Relaxed point defects in Mg4N2O (R3m)

Each is one defect in a periodic cell, named by the atoms that it adds and removes. Nearby atoms may have rearranged, and its site needn't be the most stable one. Unless it was free, the lattice is the bulk crystal's, which may come from another functional.

O in place of one Mg atom (Mg35N18O10, charge -2), loosely relaxed in r2SCAN+rVV10:
63
Lattice="-1.7103 -4.9373 8.4671 -3.4206 -3.9498 -8.4671 5.1309 -8.8871 0" pbc="T T T"
N -3.139 -4.11 -8.004
Mg 1.58 -12.767 -5.78
Mg -0.041 -9.983 -5.591
N -1.728 -8.882 -5.445
N -3.44 -5.905 -5.416
N -0.004 -11.852 -5.201
Mg -1.739 -6.904 -5.225
Mg -1.678 -8.93 -3.369
Mg 1.587 -8.904 -3.354
Mg -3.457 -5.797 -3.374
Mg -1.846 -3.007 -3.376
Mg -0.007 -11.854 -3.278
Mg 0.032 -5.947 -3.292
O 3.287 -9.915 -2.927
O -1.735 -6.901 -2.922
O -0.023 -3.94 -2.924
O -0.054 -9.867 -2.778
O 1.722 -6.926 -2.809
O 1.687 -12.831 -2.713
Mg -0.121 -15.71 -0.874
Mg -1.737 -12.786 -0.856
Mg -3.443 -9.867 -0.893
Mg -0.062 -9.889 -0.857
Mg 3.268 -9.833 -0.879
Mg -1.727 -6.884 -0.947
Mg -0.035 -3.956 -0.948
Mg 1.688 -12.835 -0.816
Mg 1.871 -7.01 -0.764
N 1.699 -14.81 0.01
N -1.714 -14.663 -0.012
N 3.407 -11.85 0.009
N 1.573 -8.97 -0.005
N -1.727 -8.857 -0.03
N -0.031 -5.911 -0.023
N 1.67 -2.968 -0.025
N -0.031 -11.839 0.075
Mg -0.035 -13.816 1.031
Mg 1.676 -10.855 1.032
Mg -0.043 -7.89 0.984
Mg 1.68 -4.913 0.987
Mg -1.77 -10.831 1.073
Mg -3.282 -7.814 1.054
Mg -1.72 -4.936 1.079
Mg -0.011 -2.138 1.055
Mg 1.784 -8.805 2.85
N -0.063 -13.821 3.046
N 1.672 -10.817 3.046
N -3.452 -7.902 3.049
N -0.014 -7.894 3.018
Mg -0.016 -11.846 3.106
N -1.728 -10.855 3.1
N -1.753 -4.919 3.13
Mg -1.734 -8.872 3.242
Mg -0.035 -5.909 3.211
Mg 1.654 -14.802 3.262
Mg 3.378 -11.817 3.265
Mg 1.659 -10.751 5.115
Mg 0.057 -7.913 5.092
Mg -1.758 -4.918 5.291
O 3.383 -11.728 5.543
O 0.026 -5.944 5.559
O 1.673 -8.851 5.693
O 3.232 -13.732 7.429

O in place of one Mg atom (Mg35N18O10, charge -4), loosely relaxed in r2SCAN+rVV10:
63
Lattice="-1.7103 -4.9373 8.4671 -3.4206 -3.9498 -8.4671 5.1309 -8.8871 0" pbc="T T T"
N 0.01 -9.705 -8.297
Mg 1.582 -12.767 -5.792
Mg 0.011 -9.974 -5.583
N -3.392 -5.881 -5.494
N -1.716 -8.909 -5.401
Mg -1.732 -6.932 -5.38
N 0.008 -11.858 -5.161
Mg -0.088 -5.883 -3.364
Mg -3.347 -5.787 -3.428
Mg -1.8 -3.092 -3.42
Mg -1.609 -8.901 -3.337
Mg 0.033 -11.872 -3.227
Mg 1.787 -8.858 -3.21
O 3.386 -10.137 -2.961
O 1.504 -6.809 -2.963
O -1.725 -6.892 -2.881
O -0.034 -3.958 -2.883
O 1.743 -12.86 -2.711
O 0.026 -9.852 -2.731
Mg -3.388 -9.899 -0.911
Mg -1.717 -6.88 -0.898
Mg -0.045 -3.973 -0.899
Mg -0.26 -15.934 -0.794
Mg 1.74 -12.86 -0.805
Mg -1.704 -12.85 -0.808
Mg 0.006 -9.886 -0.809
Mg 3.401 -9.577 -0.821
Mg 1.998 -7.08 -0.822
N 0.009 -11.861 0.044
N -1.7 -8.88 -0.001
N -0.023 -5.919 0.027
N 1.701 -2.985 -0.008
N -4.957 -8.994 0.07
N 1.566 -8.986 0.146
N -3.394 -5.924 0.079
N -1.704 -3.005 0.081
Mg -1.698 -10.872 1.031
Mg -3.382 -7.893 0.963
Mg 0.026 -7.857 1.022
Mg 1.67 -4.984 1.017
Mg 0.001 -2.021 0.957
Mg 0.034 -13.817 1.076
Mg 1.729 -10.892 1.072
Mg -1.705 -4.947 1.134
Mg 1.795 -8.864 2.931
N -1.747 -10.846 3.03
N -3.449 -7.948 2.982
N -0.005 -13.82 3.117
N 1.702 -10.874 3.115
Mg -1.712 -8.868 3.102
N 0.012 -7.898 3.073
N -1.746 -4.925 3.172
Mg 1.685 -14.861 3.277
Mg -0.032 -11.836 3.294
Mg 3.454 -11.812 3.288
Mg -0.038 -5.912 3.353
Mg 0.056 -7.988 5.142
Mg 1.724 -10.977 5.265
Mg -1.912 -4.819 5.32
O 3.64 -11.698 5.475
O 0.039 -5.954 5.573
O 1.699 -8.943 5.733
O 1.733 -12.831 6.567

O in place of one Mg atom (Mg35N18O10, charge +1, atomic moments summing to 0.8 μB), loosely relaxed in r2SCAN+rVV10:
63
Lattice="-1.7103 -4.9373 8.4671 -3.4206 -3.9498 -8.4671 5.1309 -8.8871 0" pbc="T T T"
N 0.056 -11.879 -5.646
N -1.71 -8.901 -5.446
N -3.437 -5.933 -5.41
Mg -1.704 -6.915 -5.341
Mg 0.003 -9.796 -5.205
Mg 1.833 -12.905 -5.12
Mg -1.761 -8.871 -3.374
Mg 1.747 -8.891 -3.299
Mg -3.459 -6.011 -3.306
Mg 0 -5.922 -3.33
Mg -1.652 -2.886 -3.305
O -0.034 -9.911 -3.019
O 1.729 -12.846 -2.944
O -1.715 -6.921 -2.895
O 1.716 -6.912 -2.926
O 0.009 -3.939 -2.892
O 3.44 -9.842 -2.835
Mg 0.028 -11.863 -2.688
Mg -1.835 -12.819 -0.992
Mg -3.35 -9.911 -0.953
Mg -0.077 -9.769 -0.99
Mg 1.809 -12.893 -0.894
Mg 1.804 -6.964 -0.875
Mg -1.71 -6.909 -0.906
Mg -0.002 -3.949 -0.904
Mg -0.121 -15.819 -0.835
Mg 3.378 -9.756 -0.836
N -0.019 -11.835 -0.373
N 1.57 -8.942 -0.189
N -5.018 -8.952 -0.089
N 1.703 -14.819 0.013
N 3.424 -11.837 0.013
N -1.737 -8.885 -0.033
N 0.005 -5.926 -0.017
Mg -0.076 -13.806 0.939
Mg 1.656 -10.801 0.936
Mg -1.696 -10.867 0.976
Mg -3.411 -7.909 1.006
Mg 0.055 -7.91 0.975
Mg -1.674 -4.956 1.015
Mg 1.747 -4.974 0.976
Mg 0.015 -1.976 1.005
O 3.574 -7.946 1.568
N -0.009 -13.826 3.015
Mg 3.397 -11.855 3.048
N -1.7 -10.866 3.015
N 1.708 -10.851 3.012
N 0.016 -7.889 3.02
N -1.711 -4.935 3.039
Mg 1.704 -14.787 3.053
Mg -1.702 -8.888 3.126
N -3.418 -7.88 3.058
Mg -0.01 -5.917 3.104
Mg 0.008 -11.853 3.216
Mg 1.648 -8.926 3.253
Mg -0.035 -7.864 5.092
Mg -1.727 -4.925 5.102
Mg 1.734 -10.886 5.164
O 1.729 -8.837 5.448
O 3.401 -11.879 5.635
O -0.012 -5.917 5.558
N 1.688 -10.707 8.282
N -0.012 -7.874 8.43

O in place of one Mg atom (Mg35N18O10, charge -1, atomic moments summing to 0.7 μB), loosely relaxed in r2SCAN+rVV10:
63
Lattice="-1.7103 -4.9373 8.4671 -3.4206 -3.9498 -8.4671 5.1309 -8.8871 0" pbc="T T T"
N -3.146 -4.109 -7.987
Mg 1.591 -12.762 -5.855
Mg 0.007 -9.928 -5.654
N -1.716 -8.903 -5.437
N -3.464 -5.882 -5.414
N -0.045 -11.838 -5.192
Mg -1.741 -6.898 -5.212
Mg -3.463 -5.801 -3.36
Mg -1.844 -2.997 -3.365
Mg -1.673 -8.927 -3.348
Mg 1.596 -8.895 -3.35
Mg 0.035 -5.949 -3.286
Mg -0.037 -11.838 -3.211
O 3.293 -9.907 -2.924
O -1.74 -6.899 -2.939
O -0.03 -3.939 -2.937
O 1.66 -12.814 -2.755
O -0.045 -9.868 -2.779
O 1.723 -6.926 -2.801
Mg -1.725 -6.882 -0.96
Mg -0.038 -3.958 -0.957
Mg -0.123 -15.703 -0.871
Mg -3.445 -9.867 -0.888
Mg 3.264 -9.829 -0.874
Mg -1.738 -12.8 -0.843
Mg 1.693 -12.835 -0.847
Mg -0.052 -9.881 -0.847
Mg 1.874 -7.013 -0.752
N 1.703 -14.805 -0.012
N -1.71 -14.672 0.042
N 3.405 -11.853 -0.01
N 1.581 -8.967 0.044
N -1.727 -8.852 -0.035
N -0.03 -5.912 -0.029
N 1.666 -2.972 -0.028
N -0.027 -11.84 0.056
Mg 0.007 -13.792 1.021
Mg 1.679 -10.894 1.022
Mg -0.06 -7.879 0.978
Mg -3.273 -7.802 1.039
Mg 1.661 -4.907 0.979
Mg -0.017 -2.154 1.039
Mg -1.768 -10.833 1.067
Mg -1.718 -4.937 1.069
Mg 1.745 -8.873 2.8
N -0.037 -13.817 3.045
N 1.679 -10.841 3.045
N -3.476 -7.891 3.05
N 0.002 -7.894 3.026
Mg -0.022 -11.843 3.116
N -1.735 -10.853 3.097
N -1.736 -4.926 3.125
Mg -0.034 -5.913 3.232
Mg 1.674 -14.789 3.276
Mg 3.375 -11.836 3.278
Mg -1.742 -8.874 3.254
Mg 1.653 -10.764 5.118
Mg 0.05 -7.92 5.113
Mg -1.75 -4.921 5.304
O 3.379 -11.733 5.543
O 0.031 -5.949 5.559
O 1.674 -8.861 5.695
O 3.237 -13.73 7.453

O in place of one Mg atom (Mg35N18O10, charge -3, atomic moments summing to 0.7 μB), loosely relaxed in r2SCAN+rVV10:
63
Lattice="-1.7103 -4.9373 8.4671 -3.4206 -3.9498 -8.4671 5.1309 -8.8871 0" pbc="T T T"
N 0.019 -9.715 -8.232
Mg 1.588 -12.764 -5.981
Mg 0.058 -9.916 -5.651
N -3.417 -5.861 -5.494
N -1.705 -8.93 -5.386
Mg -1.738 -6.927 -5.335
N -0.015 -11.853 -5.184
Mg -0.078 -5.886 -3.357
Mg -3.365 -5.771 -3.424
Mg -1.821 -3.089 -3.425
Mg -1.608 -8.9 -3.308
Mg -0.009 -11.85 -3.186
Mg 1.798 -8.852 -3.204
O 3.393 -10.131 -2.976
O 1.514 -6.813 -2.961
O -1.732 -6.882 -2.911
O -0.046 -3.955 -2.909
O 1.694 -12.832 -2.75
O 0.033 -9.855 -2.727
Mg -3.398 -9.892 -0.886
Mg -1.709 -6.868 -0.925
Mg -0.047 -3.98 -0.925
Mg -0.252 -15.931 -0.779
Mg -1.7 -12.866 -0.793
Mg 1.738 -12.855 -0.837
Mg 0.023 -9.879 -0.794
Mg 3.401 -9.59 -0.789
Mg 2.002 -7.088 -0.79
N 0.011 -11.861 0.035
N -1.694 -8.869 -0.015
N -0.019 -5.919 0.016
N 1.696 -2.994 -0.017
N -3.383 -5.917 0.051
N -1.703 -3.006 0.052
N -4.963 -8.988 0.151
N 1.575 -8.99 0.22
Mg 0.003 -2.068 0.948
Mg -1.699 -10.872 1.035
Mg -3.338 -7.864 0.951
Mg 0.001 -7.845 1.02
Mg 1.653 -4.972 1.016
Mg 0.078 -13.796 1.07
Mg 1.725 -10.939 1.069
Mg -1.704 -4.946 1.121
Mg 1.757 -8.93 2.855
N -1.754 -10.843 3.033
N -3.476 -7.94 2.974
N 0.021 -13.816 3.117
N 1.708 -10.899 3.119
Mg -1.72 -8.865 3.133
N 0.029 -7.894 3.086
N -1.729 -4.931 3.161
Mg 1.704 -14.853 3.293
Mg -0.038 -11.836 3.301
Mg 3.45 -11.831 3.298
Mg -0.036 -5.914 3.376
Mg 0.053 -7.991 5.164
Mg 1.719 -10.985 5.273
Mg -1.909 -4.825 5.327
O 3.634 -11.705 5.482
O 0.032 -5.949 5.59
O 1.703 -8.944 5.739
O 1.737 -12.845 6.604

N in place of one Mg atom (Mg35N19O9, charge +1), relaxed in r2SCAN+rVV10:
63
Lattice="-1.7103 -4.9373 8.4671 -3.4206 -3.9498 -8.4671 5.1309 -8.8871 0" pbc="T T T"
N -0.033 -11.839 -5.457
N -3.161 -5.463 -5.525
N -1.976 -3.401 -5.52
N -1.774 -8.84 -5.434
Mg -0.063 -9.888 -5.339
Mg -1.64 -6.916 -5.242
N -2.491 -4.483 -4.941
Mg 0.027 -11.873 -3.438
Mg -1.721 -8.882 -3.337
Mg 1.651 -8.903 -3.349
Mg 0.049 -5.963 -3.31
Mg -3.388 -5.697 -3.269
Mg -1.895 -3.127 -3.263
O 3.372 -9.998 -3.007
O -0.048 -9.875 -2.886
O -1.757 -6.862 -2.949
O 1.737 -6.94 -2.871
O -0.07 -3.953 -2.943
O 1.563 -12.764 -2.599
Mg -0.033 -15.749 -1.005
Mg -3.383 -9.908 -1.005
Mg 3.349 -9.889 -0.997
Mg -1.694 -12.821 -0.907
Mg -0.017 -9.914 -0.909
Mg -1.738 -6.903 -0.927
Mg 1.727 -6.935 -0.896
Mg -0.029 -3.946 -0.923
Mg 1.644 -12.809 -0.718
N 1.694 -8.907 -0.05
N -0.021 -5.923 -0.052
N 1.682 -14.852 0.038
N 3.434 -11.825 0.046
N -1.75 -8.891 -0.045
N -0.029 -11.845 0.124
Mg -3.539 -7.984 0.86
Mg 0.003 -1.84 0.863
Mg -0.057 -13.9 1.048
Mg -1.718 -10.868 1.027
Mg 1.734 -10.794 1.045
Mg 3.496 -7.951 1.035
Mg -0.028 -7.896 0.992
Mg 1.684 -4.928 0.992
Mg -1.706 -4.959 1.052
N -0.075 -7.888 3.034
N -0.017 -13.884 3.061
Mg 0.047 -11.89 3.06
N -1.668 -10.895 3.066
N 1.74 -10.835 3.06
Mg 1.686 -8.843 3.128
N -1.747 -4.942 3.09
Mg 1.67 -14.869 3.245
Mg 3.414 -11.832 3.244
Mg -1.679 -8.958 3.221
Mg -0.026 -5.924 3.21
Mg 1.681 -10.817 5.118
Mg -0.014 -7.912 5.131
Mg -1.727 -4.948 5.194
O 3.49 -11.77 5.449
O 0 -5.938 5.507
O 1.682 -8.862 5.583
N -1.732 -4.934 8.204
N 1.711 -10.857 8.414
N -0.026 -7.878 8.429

N in place of one Mg atom (Mg35N19O9, charge +3), loosely relaxed in r2SCAN+rVV10:
63
Lattice="-1.7103 -4.9373 8.4671 -3.4206 -3.9498 -8.4671 5.1309 -8.8871 0" pbc="T T T"
N 1.709 -12.837 -5.418
N 0.527 -12.154 -5.405
N -1.691 -8.887 -5.42
N -3.418 -5.321 -5.422
N -2.23 -3.268 -5.422
Mg 0.046 -9.896 -5.251
Mg -1.692 -6.872 -5.279
Mg 1.712 -8.863 -3.351
Mg -1.703 -8.883 -3.339
Mg 0.02 -5.936 -3.34
Mg -3.414 -5.801 -3.211
Mg -1.814 -3.032 -3.212
Mg 0.104 -11.911 -3.113
O 0.009 -9.927 -2.954
O 3.405 -9.943 -2.99
O -1.76 -6.876 -2.972
O -0.056 -3.925 -2.971
O 1.711 -6.914 -2.888
O 1.724 -12.845 -2.661
Mg 0.005 -15.757 -0.985
Mg -3.384 -9.896 -0.982
Mg 3.386 -9.901 -0.984
Mg -1.716 -12.835 -0.92
Mg -0.004 -9.872 -0.921
Mg -1.706 -6.901 -0.931
Mg 1.695 -6.904 -0.913
Mg -0.008 -3.959 -0.93
Mg 1.72 -12.843 -0.747
N -0.013 -11.842 -0.024
N -1.726 -8.878 -0.025
N 1.732 -8.883 -0.019
N -3.423 -5.961 0.036
N -0.002 -5.924 -0.046
N -1.68 -2.942 0.036
Mg -3.496 -7.95 0.874
Mg 3.504 -7.948 0.864
Mg 0.006 -1.884 0.874
Mg -0.037 -13.847 1.023
Mg -1.707 -10.864 1.002
Mg 1.711 -10.819 1.024
Mg 0.003 -7.902 1.007
Mg -1.664 -4.963 1.036
Mg 1.716 -4.939 1.007
N -0.009 -13.832 3.045
N -1.72 -10.856 3.038
N 1.711 -10.851 3.045
N 0.008 -7.915 3.047
Mg -0.006 -11.848 3.109
N -1.707 -4.939 3.068
Mg 1.664 -14.806 3.184
Mg 3.389 -11.814 3.184
Mg -1.738 -8.923 3.188
Mg 1.747 -8.917 3.216
Mg 0.011 -5.93 3.201
Mg 1.688 -10.875 5.117
Mg 0 -7.908 5.128
Mg -1.698 -4.944 5.153
O 3.47 -11.802 5.477
O 1.758 -8.87 5.515
O 0.02 -5.936 5.525
N -1.711 -4.937 8.301
N 1.718 -10.884 8.447
N -0.016 -7.89 8.444

N in place of one Mg atom (Mg35N19O9, charge -1, atomic moments summing to 1.4 μB), loosely relaxed in r2SCAN+rVV10:
63
Lattice="-1.7103 -4.9373 8.4671 -3.4206 -3.9498 -8.4671 5.1309 -8.8871 0" pbc="T T T"
Mg 0.02 -9.977 -5.611
Mg 1.614 -12.769 -5.529
N -1.656 -8.863 -5.436
N -3.395 -5.885 -5.424
N -0.033 -11.854 -5.227
Mg -1.7 -6.888 -5.239
Mg -1.585 -8.91 -3.385
Mg -1.766 -2.98 -3.391
Mg -0.007 -11.833 -3.292
Mg 1.704 -8.927 -3.293
Mg -3.441 -5.854 -3.347
Mg 0.021 -5.9 -3.298
O 3.484 -9.899 -2.926
O -1.709 -6.899 -2.928
O 1.756 -6.855 -2.912
O 0.004 -3.912 -2.901
O 1.73 -12.829 -2.799
O 0.015 -9.866 -2.759
Mg -3.317 -9.886 -0.962
Mg -1.752 -6.886 -0.965
Mg 1.727 -12.861 -0.888
Mg -1.674 -12.772 -0.855
Mg 3.66 -9.899 -0.944
Mg 1.848 -6.7 -0.923
Mg 0.02 -3.905 -0.924
Mg -0.151 -15.866 -0.781
Mg -0.07 -9.913 -0.85
N 1.9 -8.796 -0.658
N -4.952 -8.97 -0.14
N 0.014 -5.901 -0.068
N -1.694 -14.634 0
N -3.387 -11.817 -0.001
N 0.044 -11.827 0.03
N -1.676 -8.851 -0.015
N -3.393 -5.914 0.018
N -1.682 -2.947 0.004
N 1.435 -9.019 0.536
Mg 0.026 -13.802 1.024
Mg -3.413 -7.915 0.971
Mg -1.669 -4.931 1.033
Mg 1.74 -4.857 1.024
Mg 0.099 -1.948 1.016
Mg 1.729 -11.086 1.101
Mg -1.695 -10.85 1.098
Mg -0.207 -7.735 1.078
Mg 1.76 -8.837 2.828
N -3.436 -7.904 3.004
N 0.005 -13.828 3.065
N 1.73 -10.855 3.071
N -1.689 -10.845 3.104
N -0.01 -7.876 3.052
N -1.669 -4.919 3.064
Mg 1.732 -14.802 3.168
Mg 3.456 -11.825 3.166
Mg -1.721 -8.869 3.212
Mg 0.054 -5.895 3.246
Mg 0.015 -11.853 3.274
Mg 1.774 -10.748 5.112
Mg 0.083 -7.922 5.093
Mg -1.655 -4.906 5.161
O 0.09 -5.923 5.517
O 3.423 -11.818 5.632
O 1.708 -8.851 5.699

N in place of one Mg atom (Mg35N19O9, charge -3), loosely relaxed in r2SCAN+rVV10:
63
Lattice="-1.7103 -4.9373 8.4671 -3.4206 -3.9498 -8.4671 5.1309 -8.8871 0" pbc="T T T"
Mg 1.609 -12.755 -5.61
N -1.679 -8.852 -5.417
N -3.401 -5.88 -5.445
Mg 0.024 -9.932 -5.263
Mg -1.692 -6.875 -5.342
N -0.003 -11.851 -5.176
Mg -1.682 -8.856 -3.351
Mg -3.441 -5.846 -3.373
Mg -1.763 -3.005 -3.378
Mg 0.018 -5.894 -3.312
Mg -0.012 -11.883 -3.247
Mg 1.726 -8.897 -3.069
O 3.566 -9.949 -2.975
O 1.762 -6.752 -2.954
O -0.1 -9.893 -2.888
O -1.722 -6.865 -2.906
O 0.014 -3.923 -2.898
O 1.745 -12.854 -2.75
N 1.834 -8.861 -0.992
Mg -3.334 -9.904 -0.94
Mg 0.055 -9.832 -0.907
Mg 3.549 -9.835 -0.903
Mg -1.738 -6.876 -0.937
Mg 1.861 -6.874 -0.887
Mg 0.031 -3.939 -0.906
Mg -0.171 -15.88 -0.77
Mg 1.707 -12.861 -0.833
Mg -1.683 -12.785 -0.83
N -4.962 -8.978 -0.097
N -1.699 -8.852 -0.062
N -1.695 -14.653 -0.034
N -3.389 -11.835 0.029
N 0.026 -11.849 0.009
N -3.404 -5.923 0.049
N 0.001 -5.904 -0.046
N -1.673 -2.976 0.026
N 1.456 -8.995 0.525
Mg -3.386 -7.907 0.962
Mg -0.113 -7.82 1.022
Mg 1.784 -4.96 1.028
Mg -1.678 -4.941 1.043
Mg 0.064 -1.969 0.983
Mg -0.032 -13.841 1.092
Mg 1.687 -10.952 1.055
Mg -1.61 -10.818 1.053
Mg 1.834 -8.785 2.622
N -3.432 -7.911 3.002
N 0.005 -7.875 3.039
Mg 3.434 -11.814 3.114
N -1.681 -10.836 3.075
N 1.737 -10.822 3.064
N -1.674 -4.911 3.069
N 0.012 -13.811 3.153
Mg -1.703 -8.856 3.191
Mg 0.037 -5.905 3.203
Mg 1.724 -14.803 3.258
Mg 0.042 -11.837 3.324
Mg 1.777 -10.704 5.1
Mg 0.109 -7.93 5.063
Mg -1.653 -4.9 5.159
O 0.055 -5.928 5.538
O 3.436 -11.812 5.64
O 1.701 -8.839 5.735

N in place of one Mg atom (Mg35N19O9, charge -5), loosely relaxed in r2SCAN+rVV10:
63
Lattice="-1.7103 -4.9373 8.4671 -3.4206 -3.9498 -8.4671 5.1309 -8.8871 0" pbc="T T T"
N -0.153 -11.761 -5.808
N -1.71 -8.853 -5.552
Mg -1.845 -6.88 -5.282
N -3.515 -5.768 -5.291
N -1.892 -2.958 -5.293
Mg -0.038 -9.93 -5.15
Mg 1.356 -12.632 -4.979
Mg -1.822 -8.951 -3.461
Mg 1.653 -8.752 -3.329
Mg -0.286 -5.759 -3.273
Mg -3.394 -5.709 -3.189
Mg -1.882 -3.094 -3.19
O -0.064 -9.61 -3.065
O -1.9 -7.114 -3.014
O 0.081 -3.687 -3.014
O 3.402 -9.811 -2.931
O 1.523 -6.804 -2.897
N 1.122 -12.492 -2.689
O -1.726 -4.929 -1.937
Mg -0.918 -12.91 -1.474
Mg 0.466 -10.559 -1.501
Mg 0.016 -15.794 -0.959
Mg 3.423 -9.892 -0.959
Mg -1.809 -6.8 -0.971
Mg -0.146 -3.922 -0.972
Mg 1.91 -12.956 -0.909
Mg -3.477 -9.843 -0.862
Mg 1.582 -6.841 -0.944
N 1.671 -8.945 -0.281
N 1.604 -14.826 0.141
N -0.017 -11.843 0.125
N 3.379 -11.752 0.14
N -1.926 -8.795 0.1
N 1.523 -2.826 0.097
N 0.02 -5.937 0.161
Mg 3.36 -7.867 0.777
Mg -1.781 -10.82 0.935
Mg -0.078 -8.143 0.857
Mg 1.88 -4.75 0.859
Mg -0.063 -13.817 1.042
Mg 1.669 -10.809 1.039
Mg -3.569 -7.893 1.12
Mg -1.77 -4.903 1.05
Mg -0.08 -1.85 1.121
Mg 0.056 -5.957 2.631
N -0.03 -7.917 2.914
N -0.038 -13.765 3.07
Mg -0.142 -11.767 3.107
N 1.64 -10.857 3.069
N -1.849 -10.783 3.057
N -1.692 -4.948 3.055
Mg -1.806 -8.788 3.182
Mg 1.658 -14.802 3.269
Mg 3.386 -11.81 3.265
Mg 1.739 -8.826 3.318
Mg 0 -7.772 5.005
Mg 1.564 -10.879 5.136
Mg -1.645 -4.972 5.104
O 1.45 -8.964 5.406
O 3.355 -11.863 5.537
O -0.015 -5.917 5.656
N 1.74 -10.8 8.189
N 3.345 -13.782 8.339

N in place of one Mg atom (Mg35N19O9, charge +2, atomic moments summing to 0.7 μB), loosely relaxed in r2SCAN+rVV10:
63
Lattice="-1.7103 -4.9373 8.4671 -3.4206 -3.9498 -8.4671 5.1309 -8.8871 0" pbc="T T T"
N 1.711 -12.838 -5.441
N 0.472 -12.122 -5.411
N -1.688 -8.879 -5.42
N -3.414 -5.388 -5.424
N -2.172 -3.236 -5.425
Mg 0.049 -9.922 -5.273
Mg -1.721 -6.846 -5.286
Mg 1.711 -8.868 -3.352
Mg -1.694 -8.877 -3.341
Mg 0.013 -5.932 -3.336
Mg -3.414 -5.785 -3.267
Mg -1.829 -3.04 -3.269
Mg 0.121 -11.921 -3.218
O 3.403 -9.94 -2.975
O 0.009 -9.927 -2.945
O -1.759 -6.878 -2.948
O 1.71 -6.913 -2.884
O -0.053 -3.924 -2.948
O 1.719 -12.843 -2.657
Mg 0.011 -15.758 -0.979
Mg -3.388 -9.894 -0.981
Mg 3.39 -9.906 -0.979
Mg -1.702 -12.83 -0.924
Mg -0.003 -9.887 -0.924
Mg -1.721 -6.903 -0.919
Mg 1.705 -6.91 -0.908
Mg -0.015 -3.946 -0.919
Mg 1.715 -12.841 -0.753
N -0.01 -11.844 0.009
N -1.724 -8.886 -0.027
N 1.73 -8.887 -0.021
N -3.426 -5.957 0.046
N 0 -5.924 -0.037
N -1.686 -2.942 0.047
Mg -3.512 -7.957 0.916
Mg 3.524 -7.959 0.905
Mg 0.004 -1.867 0.916
Mg -0.034 -13.85 1.029
Mg -1.707 -10.864 1.009
Mg 1.714 -10.82 1.029
Mg 0.001 -7.912 1.006
Mg -1.67 -4.96 1.041
Mg 1.721 -4.931 1.006
N -0.008 -13.832 3.05
N -1.721 -10.855 3.046
N 0.005 -7.921 3.047
Mg -0.006 -11.847 3.102
N 1.712 -10.852 3.05
N -1.713 -4.936 3.072
Mg 1.657 -14.841 3.173
Mg 3.418 -11.791 3.173
Mg -1.772 -8.911 3.181
Mg 1.775 -8.908 3.195
Mg 0.01 -5.93 3.2
Mg 1.693 -10.873 5.116
Mg 0 -7.917 5.126
Mg -1.708 -4.939 5.153
O 3.467 -11.802 5.492
O 1.759 -8.869 5.523
O 0.021 -5.936 5.521
N -1.708 -4.939 8.292
N 1.72 -10.88 8.446
N -0.009 -7.888 8.44

N in place of one Mg atom (Mg35N19O9, charge -2, atomic moments summing to 0.7 μB), loosely relaxed in r2SCAN+rVV10:
63
Lattice="-1.7103 -4.9373 8.4671 -3.4206 -3.9498 -8.4671 5.1309 -8.8871 0" pbc="T T T"
Mg 1.61 -12.768 -5.545
Mg 0.025 -9.96 -5.514
N -1.667 -8.861 -5.434
N -3.398 -5.885 -5.432
Mg -1.697 -6.884 -5.275
N -0.032 -11.856 -5.219
Mg -1.61 -8.895 -3.38
Mg -3.446 -5.855 -3.352
Mg -1.759 -2.998 -3.388
Mg -0.019 -11.845 -3.283
Mg 0.022 -5.894 -3.303
Mg 1.716 -8.91 -3.154
O 3.534 -9.926 -2.967
O -1.713 -6.89 -2.921
O 1.761 -6.798 -2.935
O 0.006 -3.917 -2.894
O 1.731 -12.834 -2.784
O -0.032 -9.882 -2.795
Mg -3.32 -9.894 -0.959
Mg -1.741 -6.886 -0.952
Mg 1.718 -12.852 -0.864
Mg -0.017 -9.884 -0.866
Mg 3.607 -9.901 -0.948
Mg 1.841 -6.817 -0.896
Mg 0.021 -3.92 -0.914
Mg -0.163 -15.867 -0.772
Mg -1.674 -12.782 -0.838
N 1.871 -8.864 -0.837
N -4.96 -8.976 -0.141
N 0.005 -5.896 -0.064
N -1.698 -14.647 0.004
N -3.389 -11.823 0.009
N 0.04 -11.828 0.03
N -1.683 -8.855 -0.021
N -3.396 -5.917 0.027
N -1.677 -2.965 0.015
N 1.453 -8.966 0.522
Mg -3.408 -7.911 0.97
Mg -1.675 -4.937 1.039
Mg 1.746 -4.897 1.018
Mg 0.082 -1.95 0.998
Mg 0.02 -13.805 1.06
Mg 1.723 -10.983 1.074
Mg -1.662 -10.845 1.082
Mg -0.144 -7.756 1.054
Mg 1.77 -8.821 2.736
N -3.44 -7.907 3.004
N 0.008 -13.824 3.117
Mg 3.443 -11.819 3.129
N -1.686 -10.842 3.093
N 1.731 -10.841 3.071
N -0.012 -7.874 3.053
N -1.67 -4.913 3.069
Mg 1.73 -14.8 3.234
Mg -1.716 -8.864 3.189
Mg 0.044 -5.9 3.234
Mg 0.029 -11.849 3.305
Mg 1.776 -10.724 5.107
Mg 0.09 -7.929 5.083
Mg -1.647 -4.896 5.167
O 0.084 -5.922 5.518
O 3.425 -11.811 5.644
O 1.707 -8.842 5.721
